Relaxed structures: R-3c LaAlO3(11-20) on I-42d CuGaSe2(110)

2 cells of LaAlO3(11-20) on 2 of CuGaSe2(110), with [2-201] along [1-10]; the film is strained by +4.7% and +3.4% in the plane and −1.8% along its normal. The learned potential PET-MAD placed the film on the substrate, for up to three pairs of terminations. DFT then relaxed up to 6 Å on each side of the interface, with the rest of the substrate held and the rest of the film rigid, and the same atoms of each slab alone.

The interface (28 Al, 24 Cu, 24 Ga, 28 La, 84 O and 48 Se atoms), relaxed in r2SCAN+rVV10:
236
Lattice="4.6083 6.4309 0 -8.9742 6.4309 0 0 0 56" pbc="T T F"
Se -3.401 2.473 7.21
Se -5.584 8.904 7.21
Se -7.938 5.701 7.551
Se -1.146 5.7 7.551
Ga -5.898 6.819 8.13
Ga 0.893 6.819 8.13
Cu -1.494 3.41 8.155
Cu -3.676 9.841 8.155
Cu -6.474 9.459 9.351
Cu 0.317 9.459 9.351
Ga -2.25 6.434 9.549
Ga 4.541 6.435 9.549
Se 0.098 2.423 9.564
Se -4.485 5.522 9.56
Se 2.306 5.522 9.56
Se -2.085 8.853 9.564
Ga -1.067 3.226 11.52
Se -7.863 5.647 11.539
Se -1.071 5.647 11.539
Cu -5.586 6.423 11.505
Cu 1.205 6.423 11.505
Se -5.537 8.832 11.495
Se 1.254 8.832 11.495
Ga -3.25 9.657 11.52
Cu 0 0 13.498
Se 0.021 2.399 13.513
Ga -4.487 3.215 13.498
Ga 2.304 3.215 13.498
Se -4.448 5.639 13.483
Se 2.343 5.639 13.483
Cu -2.183 6.431 13.498
Se -2.161 8.83 13.513
Se -3.356 2.424 15.491
Cu -1.091 3.215 15.476
Se -1.07 5.615 15.461
Ga -5.579 6.431 15.476
Ga 1.213 6.431 15.476
Se -5.539 8.855 15.491
Cu -3.274 9.646 15.476
Se -3.253 12.045 15.461
Se 0.039 2.424 17.439
Se -2.144 8.855 17.439
Ga 0 0 17.454
Cu -4.487 3.215 17.454
Cu 2.304 3.215 17.454
Se -4.466 5.615 17.469
Se 2.326 5.615 17.469
Ga -2.183 6.431 17.454
Ga -1.091 3.215 19.432
Se -7.843 5.639 19.447
Se -1.052 5.639 19.447
Cu -5.579 6.431 19.432
Cu 1.213 6.431 19.432
Se -5.557 8.83 19.417
Se 1.234 8.83 19.417
Ga -3.274 9.646 19.432
Cu 0 0 21.41
Se 0.021 2.399 21.425
Ga -4.487 3.215 21.41
Ga 2.304 3.215 21.41
Se -4.448 5.639 21.395
Se 2.343 5.639 21.395
Cu -2.183 6.431 21.41
Se -2.161 8.83 21.425
Se -3.356 2.424 23.403
Cu -1.091 3.215 23.388
Se -1.07 5.615 23.372
Ga -5.579 6.431 23.388
Ga 1.213 6.431 23.388
Se -5.539 8.855 23.403
Cu -3.274 9.646 23.388
Se -3.253 12.045 23.372
Se 0.044 2.416 25.339
Se -2.134 8.844 25.332
Cu -4.491 3.219 25.358
Cu 2.296 3.222 25.353
Se -4.474 5.606 25.383
Se 2.318 5.609 25.382
Ga -2.19 6.416 25.37
Ga -4.371 12.849 25.373
Ga -1.097 3.211 27.317
Se -5.538 8.778 27.273
Se 1.244 8.782 27.292
Ga -3.271 9.642 27.308
Se -1.074 5.633 27.378
Cu -5.583 6.376 27.366
Cu 1.203 6.378 27.36
Se -3.253 12.063 27.381
Ga -4.415 3.268 29.232
Ga -6.615 9.687 29.198
Se 0.039 2.38 29.297
Se -2.141 8.825 29.296
Se 2.269 5.642 29.353
Se -4.523 5.652 29.373
Cu -2.244 6.386 29.384
Cu 4.555 6.367 29.395
O -5.885 9.002 30.786
O 0.951 9.04 30.831
O -1.213 5.63 30.971
O -3.371 12.112 31.019
La -1.394 3.414 31.939
La -5.987 6.625 31.914
La 0.788 6.633 31.887
La -3.598 9.855 31.924
Al 2.177 3.289 32.193
O 3.345 4.838 32.246
Al -2.323 6.447 32.17
Al 4.435 6.445 32.193
O -1.224 8.128 32.176
Al -0.036 9.708 32.22
O 0.94 1.708 32.278
O -3.465 4.844 32.339
O 3.05 7.387 32.985
O -1.422 10.658 32.98
O 0.885 4.268 33.062
O -3.597 7.427 33.088
O -5.758 8.952 33.428
O -1.272 5.845 33.523
O 0.889 8.916 33.543
O -3.598 12.226 33.622
O -1.258 3.27 34.502
Al -0.134 4.897 34.635
O -5.745 6.477 34.558
Al -4.63 8.078 34.609
Al 2.197 8.101 34.611
Al -2.285 11.346 34.639
La 1.01 1.661 34.699
La -3.459 4.879 34.719
La 3.245 4.902 34.671
La -1.276 8.108 34.653
O -3.411 9.695 34.72
O 1.085 6.463 34.782
O -1.099 0.852 35.792
O -5.596 4.061 35.793
O 0.967 3.984 35.922
O -3.507 7.211 35.924
O -1.295 5.55 36.001
O -5.777 8.802 35.965
O -3.321 2.477 36.109
O -7.811 5.664 36.144
O 3.294 4.879 37.113
O -1.193 8.095 37.113
La -1.252 3.27 37.253
Al 2.142 3.271 37.276
La -5.739 6.485 37.253
Al -2.345 6.487 37.276
La 1.051 6.485 37.3
Al 4.447 6.487 37.276
La -3.436 9.7 37.3
Al -0.041 9.702 37.276
O 0.991 1.663 37.438
O -3.496 4.879 37.438
O -1.07 5.737 38.498
O 3.171 7.239 38.496
O -5.558 8.952 38.498
O -1.316 10.454 38.496
O 1.174 4.13 38.68
O -3.313 7.346 38.68
O 0.926 8.846 38.682
O -3.561 12.061 38.682
O -1.253 3.272 39.739
O -5.74 6.487 39.739
La 0.99 1.661 39.926
La -3.497 4.877 39.926
Al -0.101 4.879 39.902
La 3.295 4.877 39.879
Al -4.588 8.094 39.902
La -1.192 8.093 39.879
Al 2.203 8.094 39.902
Al -2.284 11.31 39.902
O 1.052 6.487 40.064
O -3.435 9.702 40.064
O -1.131 0.913 41.124
O -5.618 4.129 41.124
O -1.377 5.631 41.122
O -5.864 8.847 41.122
O -3.373 2.522 41.306
O 0.866 4.023 41.308
O -7.86 5.738 41.306
O -3.621 7.238 41.308
O 3.294 4.879 42.364
O -1.193 8.095 42.364
La -1.252 3.27 42.505
Al 2.142 3.271 42.528
La -5.739 6.485 42.505
Al -2.345 6.487 42.528
Al 4.447 6.487 42.528
Al -0.041 9.702 42.528
La 1.051 6.485 42.552
La -3.436 9.7 42.552
O 0.991 1.663 42.689
O -3.496 4.879 42.689
O -1.008 5.667 43.661
O -5.495 8.883 43.661
O 1.017 8.77 43.805
O -3.47 11.986 43.805
O 3.259 7.18 43.865
O -1.228 10.395 43.865
O 1.223 4.1 43.997
O -3.264 7.316 43.997
O -1.161 3.218 45.031
O -5.648 6.433 45.031
La 3.306 4.892 45.131
La -1.181 8.107 45.131
La 0.885 1.697 45.157
La -3.602 4.913 45.157
Al -0.096 4.893 45.162
Al -4.583 8.109 45.162
Al 2.178 8.087 45.164
Al -2.309 11.303 45.164
O 1.002 6.515 45.312
O -3.485 9.731 45.312
O -1.455 5.675 46.185
O -5.942 8.89 46.185
O -3.5 2.667 46.274
O -7.987 5.883 46.274
O 3.272 7.373 46.658
O -1.215 10.588 46.658
O 0.862 4.149 46.775
O -3.625 7.365 46.775
Al 2.203 3.153 47.639
O 3.344 4.87 47.608
Al -2.284 6.368 47.639
O -1.143 8.086 47.608
Al 4.588 6.427 47.663
Al 0.101 9.643 47.663
O 0.915 1.704 47.802
La -1.428 3.376 47.838
O -3.572 4.92 47.802
La -5.916 6.592 47.838
La 0.865 6.598 47.88
La -3.622 9.814 47.88
O -1.064 5.572 48.739
O -5.551 8.787 48.739
O 1.258 8.754 48.789
O -3.23 11.97 48.789

The strained slab of R-3c LaAlO3(11-20) alone (28 Al, 28 La and 84 O atoms), relaxed in r2SCAN+rVV10:
140
Lattice="4.6083 6.4309 0 -8.9742 6.4309 0 0 0 32" pbc="T T F"
O -1.04 5.521 7.119
O -5.527 8.737 7.118
O 1.266 8.767 7.173
O -3.221 11.983 7.173
La -1.392 3.358 8.023
La -5.88 6.574 8.024
O 3.223 4.913 8.088
La 0.907 6.571 8.056
O -1.264 8.129 8.087
La -3.58 9.786 8.056
Al -2.187 6.415 8.229
Al -6.675 9.631 8.229
O 1.014 1.651 8.271
O -3.472 4.865 8.273
Al 4.532 6.356 8.257
Al 0.045 9.571 8.257
O 3.173 7.342 9.133
O -1.313 10.558 9.134
O 0.966 4.151 9.219
O -3.521 7.366 9.219
O -1.207 5.871 9.629
O -5.695 9.085 9.629
O 0.852 8.88 9.719
O -3.635 12.097 9.719
O -1.292 3.283 10.571
O -5.779 6.499 10.572
Al -0.124 4.864 10.736
La 3.206 4.906 10.747
Al -4.611 8.079 10.736
La -1.281 8.122 10.747
Al 2.216 8.095 10.738
Al -2.271 11.311 10.738
La 1.005 1.668 10.763
La -3.482 4.883 10.762
O 1.141 6.422 10.861
O -3.347 9.638 10.86
O -1.074 0.871 11.899
O -5.561 4.086 11.899
O 0.961 3.95 12.024
O -3.526 7.166 12.024
O -1.284 5.539 12.095
O -5.77 8.755 12.094
O -3.306 2.44 12.235
O -7.793 5.655 12.235
O 3.297 4.869 13.213
O -1.19 8.085 13.213
La -1.25 3.259 13.354
Al 2.145 3.261 13.377
La -5.737 6.475 13.354
Al -2.342 6.476 13.377
La 1.054 6.474 13.401
Al 4.449 6.476 13.377
La -3.433 9.69 13.401
Al -0.038 9.692 13.377
O 0.994 1.653 13.538
O -3.493 4.869 13.538
O -1.068 5.726 14.599
O 3.174 7.229 14.597
O -5.555 8.942 14.599
O -1.313 10.444 14.597
O 1.177 4.12 14.781
O -3.31 7.335 14.781
O 0.929 8.836 14.783
O -3.558 12.051 14.783
O -1.251 3.261 15.839
O -5.738 6.477 15.839
La 0.993 1.651 16.027
La -3.494 4.867 16.027
Al -0.098 4.869 16.002
La 3.298 4.867 15.98
Al -4.585 8.084 16.002
La -1.189 8.082 15.98
Al 2.206 8.084 16.003
Al -2.281 11.3 16.003
O 1.055 6.476 16.164
O -3.432 9.692 16.164
O -1.128 0.903 17.225
O -5.615 4.119 17.225
O -1.374 5.621 17.223
O -5.861 8.836 17.223
O -3.37 2.512 17.407
O 0.869 4.013 17.409
O -7.858 5.727 17.407
O -3.619 7.228 17.409
O 3.297 4.869 18.465
O -1.19 8.085 18.465
La -1.25 3.259 18.606
Al 2.145 3.261 18.629
La -5.737 6.475 18.606
Al -2.342 6.476 18.629
Al 4.449 6.476 18.628
Al -0.038 9.692 18.628
La 1.054 6.474 18.653
La -3.433 9.69 18.653
O 0.994 1.653 18.79
O -3.493 4.869 18.79
O -1.005 5.657 19.762
O -5.493 8.873 19.762
O 1.019 8.76 19.905
O -3.468 11.975 19.905
O 3.262 7.169 19.966
O -1.225 10.385 19.966
O 1.226 4.09 20.098
O -3.261 7.305 20.098
O -1.158 3.207 21.131
O -5.645 6.423 21.131
La 3.309 4.881 21.231
La -1.178 8.097 21.231
La 0.888 1.687 21.258
La -3.599 4.902 21.258
Al -0.093 4.883 21.262
Al -4.58 8.098 21.262
Al 2.181 8.077 21.265
Al -2.306 11.293 21.265
O 1.004 6.505 21.413
O -3.483 9.72 21.413
O -1.453 5.664 22.285
O -5.94 8.88 22.285
O -3.497 2.657 22.374
O -7.984 5.872 22.374
O 3.274 7.363 22.759
O -1.213 10.578 22.759
O 0.865 4.139 22.876
O -3.622 7.354 22.876
Al 2.205 3.142 23.739
O 3.347 4.86 23.708
Al -2.282 6.358 23.739
O -1.14 8.075 23.708
Al 4.591 6.417 23.764
Al 0.104 9.632 23.764
O 0.918 1.694 23.903
La -1.426 3.366 23.938
O -3.569 4.91 23.903
La -5.913 6.581 23.938
La 0.868 6.588 23.981
La -3.619 9.803 23.981
O -1.061 5.562 24.84
O -5.548 8.777 24.84
O 1.26 8.744 24.89
O -3.227 11.959 24.89

The interface (28 Al, 24 Cu, 24 Ga, 28 La, 84 O and 48 Se atoms), relaxed in r2SCAN+rVV10:
236
Lattice="4.6083 6.4309 0 -8.9742 6.4309 0 0 0 56" pbc="T T F"
Se -3.401 2.473 7.13
Se -5.584 8.904 7.13
Se -7.938 5.701 7.472
Se -1.146 5.7 7.472
Cu -1.494 3.41 8.076
Ga -5.898 6.819 8.051
Ga 0.893 6.819 8.051
Cu -3.676 9.841 8.076
Cu -6.474 9.459 9.272
Cu 0.317 9.459 9.272
Se 0.098 2.423 9.485
Se -4.485 5.522 9.48
Se 2.306 5.522 9.48
Ga -2.25 6.434 9.47
Ga 4.541 6.435 9.47
Se -2.085 8.853 9.485
Ga -1.067 3.226 11.44
Cu -5.586 6.423 11.426
Cu 1.205 6.423 11.426
Se -5.537 8.832 11.416
Se 1.254 8.832 11.416
Ga -3.25 9.657 11.44
Se -7.863 5.647 11.46
Se -1.071 5.647 11.46
Cu 0 0 13.419
Se 0.021 2.399 13.434
Ga -4.487 3.215 13.419
Ga 2.304 3.215 13.419
Se -4.448 5.639 13.404
Se 2.343 5.639 13.404
Cu -2.183 6.431 13.419
Se -2.161 8.83 13.434
Se -3.356 2.424 15.412
Cu -1.091 3.215 15.397
Se -1.07 5.615 15.382
Ga -5.579 6.431 15.397
Ga 1.213 6.431 15.397
Se -5.539 8.855 15.412
Cu -3.274 9.646 15.397
Se -3.253 12.045 15.382
Ga 0 0 17.375
Se 0.039 2.424 17.359
Cu -4.487 3.215 17.375
Cu 2.304 3.215 17.375
Se -4.466 5.615 17.39
Se 2.326 5.615 17.39
Ga -2.183 6.431 17.375
Se -2.144 8.855 17.359
Se -5.557 8.83 19.337
Se 1.234 8.83 19.337
Ga -1.091 3.215 19.353
Se -7.843 5.639 19.368
Se -1.052 5.639 19.368
Cu -5.579 6.431 19.353
Cu 1.213 6.431 19.353
Ga -3.274 9.646 19.353
Cu 0 0 21.33
Se 0.021 2.399 21.346
Ga -4.487 3.215 21.33
Ga 2.304 3.215 21.33
Se -4.448 5.639 21.315
Se 2.343 5.639 21.315
Cu -2.183 6.431 21.33
Se -2.161 8.83 21.346
Se -3.356 2.424 23.324
Cu -1.091 3.215 23.308
Se -1.07 5.615 23.293
Ga -5.579 6.431 23.308
Ga 1.213 6.431 23.308
Se -5.539 8.855 23.324
Cu -3.274 9.646 23.308
Se -3.253 12.045 23.293
Se 0.131 2.379 25.2
Cu -4.594 3.306 25.195
Se 2.392 5.502 25.227
Se -4.488 5.681 25.339
Ga -2.186 6.444 25.272
Se -2.205 8.864 25.28
Ga -4.338 12.823 25.313
Cu -6.549 9.512 25.478
Se 1.23 8.8 27.034
Ga -1.126 3.153 27.085
Cu 1.285 6.438 27.079
Se -0.952 5.572 27.192
Se -7.792 5.635 27.314
Ga -3.289 9.654 27.319
Cu -5.529 6.457 27.389
Se -5.591 8.877 27.629
Cu -2.532 6.427 28.688
Se -0.08 2.315 29.086
Se -2.01 8.694 29.145
Ga 0.317 9.435 29.143
Se 2.393 6.037 29.157
Ga 1.834 3.764 29.285
Se -4.491 5.36 29.261
Cu -4.208 12.585 29.477
O 1.067 8.81 30.76
O -3.09 11.901 30.97
O 1.446 3.921 31.181
O -3.584 7.379 31.391
La -5.601 6.364 31.939
La 1.223 6.463 31.998
La -3.099 9.545 31.983
La -0.688 3.064 32.093
Al -4.01 3.294 32.187
O -2.905 4.709 32.18
Al -2.34 6.43 32.228
O -7.575 7.916 32.245
O -0.95 7.572 32.256
Al -4.126 12.572 32.256
Al -6.488 9.568 32.41
O -5.194 10.957 32.375
O -5.477 4.013 32.974
O 3.536 7.185 33.042
O -0.516 5.151 33.191
O -5.223 8.506 33.274
O -3.23 2.335 33.501
O -7.709 5.597 33.664
O 1.588 3.655 33.828
O -2.93 6.81 33.866
O -2.987 9.461 34.613
O 1.463 6.285 34.657
La -0.826 7.849 34.717
Al 2.582 7.841 34.725
O -0.865 2.971 34.826
La -3.031 4.621 34.816
Al 0.366 4.668 34.76
La -7.548 7.83 34.798
Al -4.182 7.839 34.766
La -5.25 11.056 34.824
Al -1.9 11.083 34.761
O -5.371 6.234 34.887
O -0.904 5.603 35.91
O 3.802 6.879 35.901
O -5.366 8.833 35.946
O -0.678 10.106 35.872
O 1.548 8.515 36.187
O -2.948 11.683 36.233
O 1.322 4.048 36.286
O -3.166 7.261 36.292
O -3.09 4.642 37.233
O -7.577 7.857 37.233
La -0.844 3.034 37.421
La -5.331 6.25 37.421
Al -1.938 6.25 37.397
La 1.46 6.249 37.374
Al -6.425 9.465 37.397
La -3.027 9.464 37.374
Al 0.366 9.465 37.397
Al -4.121 12.68 37.397
O -0.785 7.856 37.559
O -5.272 11.072 37.559
O -0.877 0.785 38.617
O -5.364 4 38.617
O -0.818 5.284 38.619
O -5.305 8.499 38.619
O -3.121 2.393 38.803
O 1.425 3.675 38.801
O -7.608 5.609 38.803
O -3.062 6.89 38.801
O 1.457 6.249 39.859
O -3.03 9.465 39.859
La -3.088 4.641 40
Al 0.306 4.642 40.022
La -7.575 7.857 40
Al -4.181 7.857 40.022
La -0.784 7.857 40.047
Al 2.61 7.857 40.023
La -5.271 11.073 40.047
Al -1.877 11.073 40.023
O -0.846 3.033 40.184
O -5.333 6.248 40.184
O -0.817 5.608 41.243
O 3.73 6.891 41.245
O -5.304 8.823 41.243
O -0.757 10.107 41.245
O 1.427 4.001 41.429
O -3.06 7.217 41.429
O 1.486 8.498 41.427
O -3.002 11.713 41.427
O -3.09 4.642 42.485
O -7.577 7.857 42.485
Al -1.938 6.25 42.649
La 1.46 6.249 42.626
Al -6.425 9.465 42.649
La -3.027 9.464 42.626
Al 0.366 9.465 42.648
Al -4.121 12.68 42.648
La -0.844 3.034 42.673
La -5.331 6.25 42.673
O -0.785 7.856 42.81
O -5.272 11.072 42.81
O -0.977 0.817 43.775
O -5.464 4.032 43.775
O -0.719 5.249 43.775
O -5.206 8.465 43.775
O -3.198 2.398 44.132
O 1.502 3.672 44.13
O -7.685 5.613 44.132
O -2.985 6.887 44.13
O 1.454 6.252 45.209
O -3.033 9.467 45.209
Al -1.99 1.435 45.275
La -3.088 4.643 45.278
Al 0.295 4.634 45.274
Al -6.477 4.651 45.275
Al -4.192 7.85 45.274
La -7.576 7.859 45.278
La -0.782 7.859 45.271
La -5.269 11.074 45.271
O -0.847 3.034 45.397
O -5.334 6.25 45.397
O -0.94 5.59 46.282
O 3.847 6.907 46.284
O -5.427 8.805 46.282
O -0.64 10.123 46.284
O 1.33 3.958 46.906
O -3.157 7.173 46.906
O 1.58 8.545 46.905
O -2.907 11.761 46.905
O -3.096 4.644 47.803
Al -1.746 6.143 47.79
O -7.583 7.859 47.803
Al -6.233 9.359 47.79
Al 0.172 9.576 47.791
Al -4.315 12.792 47.791
O -0.789 7.857 47.892
O -5.276 11.072 47.892
La -0.845 3.037 47.963
La -5.332 6.252 47.963
La 1.462 6.251 47.978
La -3.025 9.466 47.978
O -1.129 0.813 48.855
O -5.616 4.028 48.855
O -0.567 5.254 48.85
O -5.054 8.469 48.85

The strained slab of R-3c LaAlO3(11-20) alone (28 Al, 28 La and 84 O atoms), relaxed in r2SCAN+rVV10:
140
Lattice="4.6083 6.4309 0 -8.9742 6.4309 0 0 0 30.72" pbc="T T F"
O 1.21 4.003 6.528
O -3.277 7.218 6.528
O 1.768 8.448 6.527
O -2.719 11.663 6.527
La -0.812 3.011 7.396
La -5.299 6.226 7.396
La 1.489 6.228 7.405
La -2.998 9.443 7.405
O -3.057 4.618 7.48
O -7.544 7.833 7.48
Al -4.012 2.901 7.586
Al -8.499 6.116 7.586
Al -2.101 6.337 7.586
O -0.753 7.83 7.568
Al -6.588 9.552 7.586
O -5.241 11.046 7.568
O -0.94 0.713 8.466
O -5.427 3.929 8.466
O -0.687 5.305 8.47
O -5.174 8.52 8.47
O -3.213 2.354 9.095
O 1.584 3.665 9.095
O -7.7 5.569 9.095
O -2.903 6.88 9.095
O 1.491 6.225 9.972
O -2.996 9.441 9.972
La -3.057 4.618 10.112
Al 0.349 4.627 10.101
La -7.544 7.833 10.112
Al -4.138 7.843 10.101
La -0.754 7.833 10.098
Al 2.631 7.824 10.102
La -5.241 11.049 10.098
Al -1.856 11.04 10.102
O -0.814 3.009 10.158
O -5.301 6.224 10.158
O -0.864 5.589 11.243
O 3.843 6.861 11.242
O -5.351 8.804 11.243
O -0.644 10.077 11.242
O 1.36 4.009 11.601
O -3.127 7.224 11.601
O 1.619 8.442 11.601
O -2.868 11.658 11.601
O -3.059 4.618 12.57
O -7.546 7.834 12.57
Al -1.907 6.226 12.734
La 1.491 6.226 12.711
Al -6.394 9.442 12.734
La -2.996 9.441 12.711
Al 0.397 9.441 12.733
Al -4.09 12.657 12.733
La -0.813 3.011 12.758
La -5.3 6.227 12.758
O -0.754 7.833 12.895
O -5.241 11.048 12.895
O -0.846 0.761 13.953
O -5.333 3.977 13.953
O -0.787 5.261 13.955
O -5.274 8.476 13.955
O -3.089 2.37 14.139
O 1.456 3.651 14.137
O -7.577 5.586 14.139
O -3.031 6.867 14.137
O 1.488 6.226 15.196
O -2.999 9.442 15.196
La -3.057 4.618 15.337
La -7.544 7.834 15.337
Al 0.337 4.618 15.359
Al -4.15 7.834 15.359
La -0.753 7.834 15.383
Al 2.641 7.834 15.36
La -5.24 11.05 15.383
Al -1.846 11.049 15.36
O -0.815 3.01 15.521
O -5.302 6.225 15.521
O -0.785 5.585 16.579
O 3.761 6.868 16.581
O -5.273 8.8 16.579
O -0.726 10.084 16.581
O 1.458 3.978 16.765
O -3.029 7.194 16.765
O 1.517 8.474 16.763
O -2.97 11.69 16.763
O -3.059 4.618 17.822
O -7.546 7.834 17.822
La -0.813 3.011 18.009
La -5.3 6.227 18.009
Al -1.907 6.226 17.986
La 1.491 6.226 17.963
Al -6.394 9.442 17.986
La -2.996 9.441 17.963
Al 0.397 9.441 17.985
Al -4.09 12.657 17.985
O -0.754 7.833 18.147
O -5.241 11.048 18.147
O -0.946 0.793 19.112
O -5.433 4.009 19.112
O -0.688 5.226 19.112
O -5.175 8.442 19.112
O -3.167 2.375 19.468
O 1.533 3.649 19.467
O -7.654 5.59 19.468
O -2.954 6.864 19.467
O 1.485 6.229 20.546
O -3.002 9.444 20.546
Al -1.959 1.412 20.611
Al -6.446 4.628 20.611
La -3.057 4.62 20.614
Al 0.326 4.611 20.611
La -7.545 7.836 20.614
Al -4.161 7.827 20.611
La -0.751 7.835 20.607
La -5.238 11.051 20.607
O -0.816 3.011 20.733
O -5.303 6.227 20.733
O -0.909 5.567 21.618
O 3.879 6.884 21.62
O -5.396 8.782 21.618
O -0.608 10.1 21.62
O 1.361 3.934 22.242
O -3.126 7.15 22.242
O 1.611 8.522 22.242
O -2.876 11.738 22.242
O -3.064 4.621 23.139
Al -1.715 6.12 23.127
O -7.552 7.836 23.139
Al -6.202 9.336 23.127
Al 0.203 9.553 23.128
Al -4.284 12.768 23.128
O -0.758 7.834 23.229
O -5.245 11.049 23.229
La -0.814 3.014 23.299
La -5.301 6.229 23.299
La 1.493 6.227 23.315
La -2.994 9.443 23.315
O -1.098 0.79 24.192
O -5.585 4.005 24.192
O -0.536 5.231 24.187
O -5.023 8.446 24.187
